Relaxed structures from a DFT study of an adlayer of CH3C on Ir(211)

They can include metastable forms and reference structures, such as a clean host or a free molecule. Learned potentials proposed many of the starting structures, and made any amorphous part.

A slab (C18H27Ir72), relaxed in rev-vdW-DF2 with the first 36 atoms held:
117
Lattice="10.5678 0 0 -2.1136 10.3543 0 0 0 25" pbc="T T F"
Ir 9.511 0.863 6
Ir 7.397 2.589 6
Ir 5.284 4.314 6
Ir 3.17 6.04 6
Ir 1.057 7.766 6
Ir -1.057 9.492 6
Ir 3.523 0 6.788
Ir 1.409 1.726 6.788
Ir -0.705 3.451 6.788
Ir 7.75 5.177 6.788
Ir 5.636 6.903 6.788
Ir 3.523 8.629 6.788
Ir 5.988 0.863 7.575
Ir 3.875 2.589 7.575
Ir 1.761 4.314 7.575
Ir -0.352 6.04 7.575
Ir 8.102 7.766 7.575
Ir 5.988 9.492 7.575
Ir 0 0 8.363
Ir 8.454 1.726 8.363
Ir 6.341 3.451 8.363
Ir 4.227 5.177 8.363
Ir 2.114 6.903 8.363
Ir 0 8.629 8.363
Ir 2.466 0.863 9.151
Ir 0.352 2.589 9.151
Ir 8.806 4.314 9.151
Ir 6.693 6.04 9.151
Ir 4.579 7.766 9.151
Ir 2.466 9.492 9.151
Ir 7.045 0 9.938
Ir 4.932 1.726 9.938
Ir 2.818 3.451 9.938
Ir 0.705 5.177 9.938
Ir -1.409 6.903 9.938
Ir 7.045 8.629 9.938
Ir 9.512 0.865 10.725
Ir 7.395 2.575 10.715
Ir 5.281 4.309 10.693
Ir 3.159 6.037 10.717
Ir 1.054 7.766 10.71
Ir -1.069 9.482 10.715
Ir 1.402 1.728 11.481
Ir -0.703 3.439 11.473
Ir 7.743 5.17 11.465
Ir 5.63 6.886 11.454
Ir 3.522 8.623 11.459
Ir 1.418 10.322 11.494
Ir 6.003 0.868 12.271
Ir 3.864 2.583 12.254
Ir 1.76 4.323 12.28
Ir -0.352 6.037 12.28
Ir 8.107 7.786 12.258
Ir 5.994 9.503 12.296
Ir 6.331 3.466 13.071
Ir 4.244 5.166 13.072
Ir -0.011 8.619 13.073
Ir 8.393 1.699 13.226
Ir 2.078 6.861 13.206
Ir 8.453 10.294 13.224
Ir 2.464 0.832 13.802
Ir 8.775 4.28 13.796
Ir 6.655 5.994 13.835
Ir 4.55 7.716 13.787
Ir 2.422 9.465 14.011
Ir 0.326 2.531 14.147
Ir 4.915 1.783 14.636
Ir 2.89 3.495 14.657
Ir 0.66 5.185 14.698
Ir 9.15 6.869 14.655
Ir 6.959 8.58 14.678
Ir 4.906 10.311 14.711
C 0.826 0.676 14.928
C 8.984 2.648 14.927
C 2.872 7.669 14.884
C 7.354 6.82 15.586
C 5.266 0.137 15.711
C 1.247 3.608 15.784
C 4.285 3.075 15.924
C -0.277 6.214 16.055
C 6.008 9.509 16.08
C 0.827 0.157 16.326
H 7.407 2.474 16.34
C 8.507 2.559 16.336
H 2.932 6.104 16.322
C 2.867 7.205 16.302
H -1.185 9.412 16.3
H 1.953 7.518 16.828
H 3.741 7.614 16.834
H 10.471 0.408 16.869
H 1.683 0.569 16.883
H 8.92 1.686 16.866
H 8.794 3.471 16.886
C 6.96 6.302 16.929
H 7.271 5.25 17.044
H 5.866 6.342 17.05
C 2.764 10.316 17.144
H 3.781 0.016 17.252
C 1.151 3.352 17.252
C 4.639 3.509 17.294
H 1.628 2.402 17.533
H 5.708 3.361 17.518
H 4.375 4.564 17.472
C -0.29 6.327 17.534
H 0.114 3.33 17.619
H 3.098 9.364 17.575
C 5.997 9.461 17.563
H 5.32 0.77 17.75
H 7.42 6.891 17.741
H 1.681 4.155 17.792
H -1.005 5.592 17.945
H -0.627 7.325 17.858
H 5.361 8.621 17.897
H 7.695 0.025 18.007
H 4.06 2.901 18.013
H 0.691 6.115 17.988
H 7.003 9.281 17.976

A slab (C18H27Ir72), relaxed in rev-vdW-DF2 with the first 36 atoms held:
117
Lattice="10.5678 0 0 -2.1136 10.3543 0 0 0 25" pbc="T T F"
Ir 9.511 0.863 6
Ir 7.397 2.589 6
Ir 5.284 4.314 6
Ir 3.17 6.04 6
Ir 1.057 7.766 6
Ir -1.057 9.492 6
Ir 3.523 0 6.788
Ir 1.409 1.726 6.788
Ir -0.705 3.451 6.788
Ir 7.75 5.177 6.788
Ir 5.636 6.903 6.788
Ir 3.523 8.629 6.788
Ir 5.988 0.863 7.575
Ir 3.875 2.589 7.575
Ir 1.761 4.314 7.575
Ir -0.352 6.04 7.575
Ir 8.102 7.766 7.575
Ir 5.988 9.492 7.575
Ir 0 0 8.363
Ir 8.454 1.726 8.363
Ir 6.341 3.451 8.363
Ir 4.227 5.177 8.363
Ir 2.114 6.903 8.363
Ir 0 8.629 8.363
Ir 2.466 0.863 9.151
Ir 0.352 2.589 9.151
Ir 8.806 4.314 9.151
Ir 6.693 6.04 9.151
Ir 4.579 7.766 9.151
Ir 2.466 9.492 9.151
Ir 7.045 0 9.938
Ir 4.932 1.726 9.938
Ir 2.818 3.451 9.938
Ir 0.705 5.177 9.938
Ir -1.409 6.903 9.938
Ir 7.045 8.629 9.938
Ir 9.511 0.863 10.712
Ir 7.396 2.583 10.723
Ir 5.282 4.316 10.691
Ir 3.162 6.036 10.721
Ir 1.061 7.766 10.726
Ir -1.069 9.472 10.717
Ir 1.377 1.714 11.49
Ir -0.705 3.453 11.463
Ir 7.726 5.161 11.472
Ir 5.624 6.879 11.488
Ir 3.512 8.631 11.478
Ir 1.404 10.34 11.475
Ir 3.859 2.562 12.187
Ir 1.768 4.328 12.249
Ir 5.994 0.865 12.262
Ir -0.34 6.046 12.287
Ir 8.116 7.77 12.263
Ir 5.982 9.489 12.273
Ir 6.311 3.487 13.124
Ir 8.443 10.344 13.067
Ir 8.401 1.685 13.211
Ir 4.272 5.148 13.166
Ir 2.11 6.825 13.23
Ir -0.056 8.616 13.212
Ir 2.444 0.861 13.808
Ir 8.775 4.278 13.799
Ir 4.553 7.739 13.812
Ir 6.729 6.087 13.87
Ir 0.298 2.514 14.018
Ir 2.398 9.422 14.159
Ir 4.928 1.747 14.55
Ir 2.818 3.399 14.543
Ir 0.672 5.115 14.697
Ir -1.391 6.828 14.683
Ir 7.029 8.668 14.665
Ir 4.917 10.31 14.693
C 9.031 2.616 14.896
C 4.827 3.794 14.855
C 2.909 7.59 14.942
C 0.475 9.569 14.926
C 1.208 3.412 15.691
C 7.416 6.953 15.653
C 5.347 0.25 15.767
C -0.288 6.057 16.078
C 6.125 9.643 16.057
C 5.275 4.304 16.2
C 8.64 2.495 16.329
H 6.363 4.204 16.312
H 5.007 5.359 16.332
H -1.144 9.401 16.288
C -0.044 9.477 16.32
H 7.561 2.29 16.41
H 2.956 6.054 16.43
C 2.881 7.152 16.367
H 9.191 1.681 16.823
H 2.338 0.029 16.884
H 8.858 3.437 16.858
H 1.951 7.455 16.871
H 3.73 7.6 16.911
H 0.349 8.602 16.86
H 4.79 3.718 17.002
C 1.175 2.997 17.128
C 7.141 6.649 17.09
C 5.1 0.195 17.239
H 1.326 1.908 17.211
H 6.078 6.778 17.343
H 7.426 5.619 17.354
H 4.09 0.548 17.492
C 6.196 9.701 17.538
H 0.232 3.249 17.634
C -0.277 6.018 17.561
H 5.811 0.868 17.748
H 1.993 3.495 17.677
H 7.723 7.332 17.73
H 3.115 9.54 17.662
H 7.899 0.283 17.941
H -0.972 5.235 17.916
H 7.23 9.577 17.902
H 0.72 5.771 17.957
H -0.617 6.966 18.007
H 5.598 8.876 17.965

A slab (C20H30Ir72), relaxed in rev-vdW-DF2 with the first 36 atoms held:
122
Lattice="10.5678 0 0 -2.1136 10.3543 0 0 0 25" pbc="T T F"
Ir 9.511 0.863 6
Ir 7.397 2.589 6
Ir 5.284 4.314 6
Ir 3.17 6.04 6
Ir 1.057 7.766 6
Ir -1.057 9.492 6
Ir 3.523 0 6.788
Ir 1.409 1.726 6.788
Ir -0.705 3.451 6.788
Ir 7.75 5.177 6.788
Ir 5.636 6.903 6.788
Ir 3.523 8.629 6.788
Ir 5.988 0.863 7.575
Ir 3.875 2.589 7.575
Ir 1.761 4.314 7.575
Ir -0.352 6.04 7.575
Ir 8.102 7.766 7.575
Ir 5.988 9.492 7.575
Ir 0 0 8.363
Ir 8.454 1.726 8.363
Ir 6.341 3.451 8.363
Ir 4.227 5.177 8.363
Ir 2.114 6.903 8.363
Ir 0 8.629 8.363
Ir 2.466 0.863 9.151
Ir 0.352 2.589 9.151
Ir 8.806 4.314 9.151
Ir 6.693 6.04 9.151
Ir 4.579 7.766 9.151
Ir 2.466 9.492 9.151
Ir 7.045 0 9.938
Ir 4.932 1.726 9.938
Ir 2.818 3.451 9.938
Ir 0.705 5.177 9.938
Ir -1.409 6.903 9.938
Ir 7.045 8.629 9.938
Ir 9.517 0.866 10.713
Ir 7.396 2.578 10.71
Ir 5.279 4.308 10.69
Ir 3.161 6.037 10.71
Ir 1.059 7.772 10.713
Ir -1.062 9.485 10.715
Ir 7.736 5.172 11.45
Ir 5.633 6.888 11.45
Ir 1.392 1.726 11.489
Ir 9.864 3.444 11.465
Ir 3.515 8.627 11.465
Ir 1.412 10.338 11.489
Ir 5.993 0.858 12.281
Ir 3.845 2.552 12.28
Ir 1.755 4.318 12.281
Ir -0.338 6.055 12.278
Ir 8.123 7.792 12.258
Ir 6 9.509 12.278
Ir 6.321 3.464 13.054
Ir 4.244 5.16 13.054
Ir 8.39 1.707 13.205
Ir 2.109 6.836 13.206
Ir -0.03 8.583 13.214
Ir 8.415 10.316 13.215
Ir 8.766 4.301 13.754
Ir 6.641 5.977 13.827
Ir 4.574 7.723 13.754
Ir 2.432 0.822 13.945
Ir 0.307 2.598 14.104
Ir 2.484 9.449 14.104
Ir 4.961 1.82 14.662
Ir 2.904 3.499 14.662
Ir 0.666 5.198 14.705
Ir 9.093 6.803 14.668
Ir 6.96 8.543 14.668
Ir 4.96 10.321 14.705
C 0.642 0.79 14.936
C 8.94 2.691 14.894
C 2.963 7.572 14.894
C 0.646 9.415 14.935
C 7.297 6.779 15.601
C 5.411 0.236 15.778
C 1.262 3.623 15.778
C 4.267 3.07 15.959
C -0.372 6.083 16.077
C 6.034 9.481 16.077
H 7.277 2.956 16.156
H 3.554 5.996 16.157
C 8.346 2.709 16.267
C 3.099 6.995 16.267
C 0.314 0.476 16.353
C 0.405 9.031 16.352
H -0.6 8.622 16.488
H 8.574 9.762 16.487
H 9.977 1.008 16.655
H 1.111 8.255 16.655
H 8.391 1.748 16.8
H 2.149 6.849 16.802
H 8.829 3.486 16.88
C 6.874 6.26 16.934
H 3.766 7.623 16.88
H 1.121 0.777 17.031
H 7.164 5.203 17.045
H 5.78 6.323 17.042
H 0.535 9.883 17.03
C 5.171 0.1 17.246
C 1.176 3.36 17.246
C 4.578 3.451 17.358
H 4.189 0.501 17.535
H 1.768 2.481 17.535
H 0.147 3.21 17.609
H 5.649 3.345 17.594
H 4.256 4.479 17.594
C -0.456 6.1 17.561
H 3.119 9.417 17.61
C 6.066 9.401 17.561
H 5.928 0.695 17.783
H 1.604 4.222 17.784
H 7.332 6.828 17.762
H -1.024 5.222 17.915
H -0.976 6.996 17.933
H 5.323 8.665 17.914
H 7.049 9.074 17.933
H 7.928 0.008 18.038
H 4.028 2.776 18.038
H 0.537 6.05 18.037

A slab (C20H30Ir72), relaxed in rev-vdW-DF2 with the first 36 atoms held:
122
Lattice="10.5678 0 0 -2.1136 10.3543 0 0 0 25" pbc="T T F"
Ir 9.511 0.863 6
Ir 7.397 2.589 6
Ir 5.284 4.314 6
Ir 3.17 6.04 6
Ir 1.057 7.766 6
Ir -1.057 9.492 6
Ir 3.523 0 6.788
Ir 1.409 1.726 6.788
Ir -0.705 3.451 6.788
Ir 7.75 5.177 6.788
Ir 5.636 6.903 6.788
Ir 3.523 8.629 6.788
Ir 5.988 0.863 7.575
Ir 3.875 2.589 7.575
Ir 1.761 4.314 7.575
Ir -0.352 6.04 7.575
Ir 8.102 7.766 7.575
Ir 5.988 9.492 7.575
Ir 0 0 8.363
Ir 8.454 1.726 8.363
Ir 6.341 3.451 8.363
Ir 4.227 5.177 8.363
Ir 2.114 6.903 8.363
Ir 0 8.629 8.363
Ir 2.466 0.863 9.151
Ir 0.352 2.589 9.151
Ir 8.806 4.314 9.151
Ir 6.693 6.04 9.151
Ir 4.579 7.766 9.151
Ir 2.466 9.492 9.151
Ir 7.045 0 9.938
Ir 4.932 1.726 9.938
Ir 2.818 3.451 9.938
Ir 0.705 5.177 9.938
Ir -1.409 6.903 9.938
Ir 7.045 8.629 9.938
Ir 9.501 0.86 10.71
Ir 7.4 2.595 10.713
Ir 5.279 4.308 10.715
Ir 3.176 6.043 10.713
Ir 1.056 7.756 10.71
Ir -1.062 9.485 10.689
Ir 1.406 1.711 11.45
Ir 1.395 10.349 11.45
Ir 9.856 3.45 11.465
Ir 7.753 5.16 11.489
Ir 5.619 6.903 11.489
Ir 3.523 8.621 11.465
Ir 6.003 0.878 12.278
Ir 3.896 2.615 12.258
Ir 1.773 4.332 12.278
Ir -0.347 6.035 12.282
Ir 8.072 7.729 12.28
Ir 5.983 9.495 12.281
Ir -0.02 8.642 13.054
Ir -2.097 10.338 13.054
Ir 8.449 1.659 13.206
Ir 6.311 3.406 13.215
Ir 4.188 5.139 13.215
Ir 2.049 6.885 13.206
Ir 2.415 0.8 13.827
Ir 0.347 2.546 13.754
Ir 2.425 9.478 13.754
Ir 6.66 5.999 13.945
Ir 8.825 4.272 14.104
Ir 4.534 7.775 14.104
Ir 7.007 0.021 14.705
Ir 4.865 1.626 14.668
Ir 2.733 3.367 14.668
Ir 0.733 5.144 14.705
Ir -1.379 6.997 14.662
Ir 7.132 8.677 14.662
C 9.303 2.395 14.894
C 6.987 4.239 14.936
C 4.869 5.968 14.936
C 2.599 7.868 14.894
C 3.07 1.603 15.601
C -0.93 5.414 15.778
C 5.491 8.801 15.778
C 8.497 8.249 15.958
C 5.97 0.907 16.077
C 1.808 4.305 16.077
H 9.896 0.82 16.156
H 0.938 8.134 16.157
C 9.44 1.818 16.267
C 2.007 7.887 16.267
C 6.745 3.855 16.353
C 4.542 5.654 16.353
H 5.739 3.449 16.488
H 4.344 4.587 16.488
H 7.45 3.077 16.655
H 3.639 6.19 16.655
H 8.49 1.67 16.801
H 2.052 6.927 16.801
C 2.648 1.087 16.936
H -0.463 2.447 16.88
H 2.49 8.665 16.88
H 2.934 0.029 17.048
H 1.555 1.154 17.047
H 6.878 4.707 17.03
H 5.35 5.955 17.03
C 9.398 5.279 17.247
C 5.406 8.539 17.247
C -1.757 8.634 17.355
H 8.418 5.683 17.535
H 5.998 7.658 17.534
C 5.887 0.924 17.561
C 1.842 4.228 17.561
H 9.457 4.242 17.61
H 4.378 8.389 17.611
H -0.685 8.53 17.587
H 8.489 9.662 17.59
H 3.111 1.654 17.761
H -0.411 5.871 17.784
H 5.836 9.4 17.784
H 5.317 0.048 17.915
H 5.368 1.821 17.933
H 1.095 3.496 17.916
H 2.824 3.897 17.933
H 6.88 0.873 18.037
H 1.595 5.191 18.037
H 8.264 7.959 18.038

A slab (C20H30Ir72), relaxed in rev-vdW-DF2 with the first 36 atoms held:
122
Lattice="10.5678 0 0 -2.1136 10.3543 0 0 0 25" pbc="T T F"
Ir 9.511 0.863 6
Ir 7.397 2.589 6
Ir 5.284 4.314 6
Ir 3.17 6.04 6
Ir 1.057 7.766 6
Ir -1.057 9.492 6
Ir 3.523 0 6.788
Ir 1.409 1.726 6.788
Ir -0.705 3.451 6.788
Ir 7.75 5.177 6.788
Ir 5.636 6.903 6.788
Ir 3.523 8.629 6.788
Ir 5.988 0.863 7.575
Ir 3.875 2.589 7.575
Ir 1.761 4.314 7.575
Ir -0.352 6.04 7.575
Ir 8.102 7.766 7.575
Ir 5.988 9.492 7.575
Ir 0 0 8.363
Ir 8.454 1.726 8.363
Ir 6.341 3.451 8.363
Ir 4.227 5.177 8.363
Ir 2.114 6.903 8.363
Ir 0 8.629 8.363
Ir 2.466 0.863 9.151
Ir 0.352 2.589 9.151
Ir 8.806 4.314 9.151
Ir 6.693 6.04 9.151
Ir 4.579 7.766 9.151
Ir 2.466 9.492 9.151
Ir 7.045 0 9.938
Ir 4.932 1.726 9.938
Ir 2.818 3.451 9.938
Ir 0.705 5.177 9.938
Ir -1.409 6.903 9.938
Ir 7.045 8.629 9.938
Ir 9.517 0.866 10.714
Ir 7.396 2.579 10.71
Ir 5.279 4.308 10.689
Ir 3.161 6.037 10.71
Ir 1.059 7.772 10.713
Ir -1.062 9.485 10.716
Ir 7.736 5.171 11.45
Ir 5.634 6.888 11.45
Ir 1.392 1.726 11.489
Ir -0.704 3.444 11.465
Ir 3.515 8.628 11.465
Ir 1.412 10.338 11.489
Ir 5.994 0.858 12.281
Ir 3.845 2.552 12.28
Ir 1.756 4.318 12.282
Ir -0.338 6.055 12.278
Ir 8.123 7.792 12.259
Ir 6 9.509 12.278
Ir 6.321 3.464 13.054
Ir 4.244 5.161 13.054
Ir 8.39 1.708 13.206
Ir 2.109 6.836 13.206
Ir -0.03 8.583 13.215
Ir 8.416 10.316 13.216
Ir 8.766 4.301 13.754
Ir 6.642 5.978 13.828
Ir 4.574 7.724 13.753
Ir 2.432 0.822 13.944
Ir 0.307 2.598 14.104
Ir 2.484 9.449 14.103
Ir 4.962 1.821 14.662
Ir 2.905 3.5 14.662
Ir 0.666 5.199 14.705
Ir 9.093 6.803 14.668
Ir 6.96 8.544 14.668
Ir 4.96 10.321 14.705
C 0.642 0.791 14.937
C 8.941 2.691 14.895
C 2.962 7.572 14.894
C 0.646 9.416 14.935
C 7.297 6.78 15.601
C 5.411 0.237 15.778
C 1.264 3.624 15.778
C 4.271 3.073 15.958
C -0.37 6.085 16.077
C 6.035 9.482 16.077
H 7.282 2.96 16.162
H 3.557 5.998 16.156
C 8.35 2.71 16.269
C 3.1 6.995 16.267
C 0.316 0.478 16.355
C 0.405 9.032 16.352
H -0.601 8.625 16.488
H -1.994 9.765 16.491
H 9.981 1.014 16.657
H 1.11 8.254 16.654
H 8.394 1.749 16.801
H 2.15 6.846 16.801
H 8.837 3.486 16.881
C 6.877 6.265 16.937
H 3.765 7.625 16.88
H 1.125 0.779 17.03
H 7.161 5.207 17.049
H 0.538 9.884 17.03
H 5.784 6.335 17.05
C 5.17 0.103 17.246
C 1.18 3.363 17.247
C 4.585 3.46 17.354
H 4.19 0.508 17.533
H 1.771 2.483 17.536
H 0.152 3.215 17.613
H 5.656 3.35 17.59
H 4.269 4.49 17.584
C -0.453 6.103 17.561
H 3.115 9.421 17.611
C 6.068 9.405 17.561
H 5.929 0.696 17.784
H 1.611 4.225 17.783
H 7.343 6.832 17.761
H -1.022 5.226 17.915
H -0.972 6.999 17.933
H 5.32 8.674 17.916
H 7.049 9.073 17.934
H 7.935 0.014 18.037
H 4.032 2.79 18.037
H 0.54 6.052 18.037

A slab (C20H30Ir72), relaxed in rev-vdW-DF2 with the first 36 atoms held:
122
Lattice="10.5678 0 0 -2.1136 10.3543 0 0 0 25" pbc="T T F"
Ir 9.511 0.863 6
Ir 7.397 2.589 6
Ir 5.284 4.314 6
Ir 3.17 6.04 6
Ir 1.057 7.766 6
Ir -1.057 9.492 6
Ir 3.523 0 6.788
Ir 1.409 1.726 6.788
Ir -0.705 3.451 6.788
Ir 7.75 5.177 6.788
Ir 5.636 6.903 6.788
Ir 3.523 8.629 6.788
Ir 5.988 0.863 7.575
Ir 3.875 2.589 7.575
Ir 1.761 4.314 7.575
Ir -0.352 6.04 7.575
Ir 8.102 7.766 7.575
Ir 5.988 9.492 7.575
Ir 0 0 8.363
Ir 8.454 1.726 8.363
Ir 6.341 3.451 8.363
Ir 4.227 5.177 8.363
Ir 2.114 6.903 8.363
Ir 0 8.629 8.363
Ir 2.466 0.863 9.151
Ir 0.352 2.589 9.151
Ir 8.806 4.314 9.151
Ir 6.693 6.04 9.151
Ir 4.579 7.766 9.151
Ir 2.466 9.492 9.151
Ir 7.045 0 9.938
Ir 4.932 1.726 9.938
Ir 2.818 3.451 9.938
Ir 0.705 5.177 9.938
Ir -1.409 6.903 9.938
Ir 7.045 8.629 9.938
Ir 9.511 0.847 10.706
Ir 7.391 2.585 10.702
Ir 5.28 4.311 10.721
Ir 3.166 6.036 10.705
Ir 1.048 7.76 10.713
Ir -1.055 9.492 10.728
Ir 9.844 3.431 11.449
Ir 7.754 5.171 11.446
Ir 1.415 1.715 11.478
Ir 5.631 6.895 11.465
Ir 3.522 8.589 11.492
Ir 1.396 10.351 11.477
Ir 5.979 0.866 12.263
Ir 3.881 2.6 12.28
Ir 1.766 4.307 12.273
Ir -0.349 6.059 12.287
Ir 8.095 7.763 12.312
Ir 6.004 9.496 12.257
Ir 8.451 1.707 13.057
Ir 2.104 6.889 13.07
Ir 6.327 3.384 13.193
Ir 4.177 5.151 13.182
Ir -0.008 8.566 13.23
Ir 8.395 10.347 13.214
Ir 0.305 2.598 13.794
Ir 8.838 4.301 13.792
Ir 2.454 9.463 13.786
Ir 6.687 5.975 13.883
Ir 4.551 7.771 13.95
Ir 2.398 0.782 14.152
Ir 7.018 0.054 14.645
Ir 4.919 1.696 14.688
Ir 2.761 3.439 14.674
Ir 7.027 8.608 14.68
C 7.152 4.218 14.842
Ir 0.704 5.183 14.758
Ir 9.119 6.916 14.781
C 0.489 0.962 14.918
C 4.9 6.006 14.863
C 0.835 9.3 14.93
C 5.275 8.745 15.682
C 3.261 1.849 15.795
C 6.138 1.044 16.046
C 1.925 4.46 16.074
C -0.578 5.782 16.073
C 8.113 7.948 16.101
H 9.463 0.729 16.308
C -0.016 0.91 16.322
C 7.125 3.875 16.287
C 4.681 5.636 16.282
H 1.108 7.718 16.317
C 0.917 8.802 16.334
H 4.526 4.553 16.363
H 7.847 3.067 16.488
H 6.134 3.541 16.606
H 3.789 6.144 16.67
H 0.165 1.88 16.817
H 1.765 9.286 16.846
H 0.469 0.117 16.911
H 7.401 4.755 16.883
H 5.549 5.906 16.9
H -0.002 8.994 16.911
C 4.943 8.521 17.12
C 3.061 1.611 17.254
H 3.85 8.494 17.273
C 6.227 1.135 17.529
C -0.818 5.428 17.494
H 5.358 7.595 17.526
H 3.34 0.593 17.553
H 2.022 1.776 17.567
C 2.074 4.559 17.55
C 8.075 8.075 17.58
H -0.648 4.356 17.674
H 5.355 9.34 17.726
H 3.694 2.301 17.833
H 8.74 5.676 17.834
H 7.269 1.059 17.881
H 5.801 2.07 17.919
H 3.071 4.255 17.891
H 1.888 5.585 17.907
H 7.608 9.019 17.894
H 5.661 0.309 17.989
H 7.463 7.26 18.009
H -1.494 7.999 18.039
H 1.346 3.902 18.053
H -0.117 5.989 18.136

A slab (C24H36Ir72), relaxed in rev-vdW-DF2 with the first 36 atoms held:
132
Lattice="10.5678 0 0 -2.1136 10.3543 0 0 0 25" pbc="T T F"
Ir 9.511 0.863 6
Ir 7.397 2.589 6
Ir 5.284 4.314 6
Ir 3.17 6.04 6
Ir 1.057 7.766 6
Ir -1.057 9.492 6
Ir 3.523 0 6.788
Ir 1.409 1.726 6.788
Ir -0.705 3.451 6.788
Ir 7.75 5.177 6.788
Ir 5.636 6.903 6.788
Ir 3.523 8.629 6.788
Ir 5.988 0.863 7.575
Ir 3.875 2.589 7.575
Ir 1.761 4.314 7.575
Ir -0.352 6.04 7.575
Ir 8.102 7.766 7.575
Ir 5.988 9.492 7.575
Ir 0 0 8.363
Ir 8.454 1.726 8.363
Ir 6.341 3.451 8.363
Ir 4.227 5.177 8.363
Ir 2.114 6.903 8.363
Ir 0 8.629 8.363
Ir 2.466 0.863 9.151
Ir 0.352 2.589 9.151
Ir 8.806 4.314 9.151
Ir 6.693 6.04 9.151
Ir 4.579 7.766 9.151
Ir 2.466 9.492 9.151
Ir 7.045 0 9.938
Ir 4.932 1.726 9.938
Ir 2.818 3.451 9.938
Ir 0.705 5.177 9.938
Ir -1.409 6.903 9.938
Ir 7.045 8.629 9.938
Ir 9.505 0.856 10.702
Ir 7.395 2.589 10.714
Ir 5.277 4.306 10.709
Ir 3.164 6.033 10.702
Ir 1.054 7.766 10.714
Ir -1.063 9.483 10.709
Ir 1.393 1.711 11.477
Ir 9.842 3.466 11.469
Ir 7.764 5.163 11.476
Ir 5.62 6.889 11.477
Ir 3.502 8.644 11.469
Ir 1.423 10.34 11.476
Ir 5.996 0.872 12.302
Ir 3.889 2.58 12.296
Ir 1.749 4.321 12.285
Ir -0.345 6.049 12.302
Ir 8.116 7.758 12.296
Ir 5.976 9.498 12.285
Ir 4.202 5.151 13.032
Ir 8.429 10.329 13.033
Ir 8.438 1.682 13.155
Ir 6.296 3.435 13.178
Ir 2.097 6.859 13.154
Ir -0.045 8.612 13.178
Ir 2.413 0.897 13.869
Ir 0.353 2.549 13.874
Ir 6.64 6.074 13.869
Ir 4.58 7.726 13.874
Ir 8.785 4.312 14.003
Ir 2.444 9.489 14.003
Ir 4.928 1.74 14.706
Ir 0.764 5.133 14.689
Ir -1.413 6.917 14.706
Ir 4.991 10.31 14.689
C 9.162 2.51 14.849
C 2.821 7.687 14.848
Ir 2.901 3.495 14.913
C 6.935 4.356 14.855
Ir 7.127 8.672 14.913
C 0.594 9.533 14.855
C 1.553 1.948 15.367
C 5.779 7.125 15.367
C 5.429 0.115 15.747
C -0.911 5.293 15.747
C 1.911 4.623 16.148
C 6.138 9.799 16.149
C 8.857 2.125 16.232
C 4.19 2.729 16.168
C 2.514 7.303 16.232
C 8.416 7.906 16.168
H 7.796 1.875 16.33
C 6.567 4.2 16.267
H 5.495 4.387 16.334
H 1.454 7.051 16.328
C 0.224 9.377 16.267
H -0.848 9.564 16.332
H 9.421 1.224 16.451
H 3.079 6.403 16.452
H 6.768 3.209 16.675
H 0.423 8.385 16.675
C 1.188 1.671 16.783
C 5.414 6.847 16.782
H 0.54 0.789 16.864
H 7.073 4.95 16.88
H 4.766 5.965 16.863
H 0.73 10.126 16.88
H 9.114 2.886 16.969
H 2.769 8.065 16.968
H 0.636 2.519 17.205
C -1 5.077 17.223
H 4.861 7.695 17.204
C 3.226 10.254 17.223
H 2.063 1.486 17.419
H 6.288 6.662 17.419
C 4.369 2.79 17.649
H -0.492 4.165 17.555
C 1.993 4.808 17.631
H 8.552 5.068 17.637
C 8.594 7.967 17.649
H 3.733 9.342 17.556
C 6.219 9.985 17.631
H 2.21 10.246 17.637
H 5.867 0.723 17.718
H -0.473 5.9 17.718
H 3.017 5.053 17.942
H 7.243 10.23 17.943
H 7.692 0.439 18.002
H 5.342 2.402 17.972
H 4.3 3.816 18.029
H 1.353 5.617 18.002
H -1.002 7.577 17.973
H 8.528 8.994 18.029
H 3.592 2.209 18.172
H 1.724 3.884 18.165
H 7.816 7.388 18.172
H 5.95 9.06 18.164
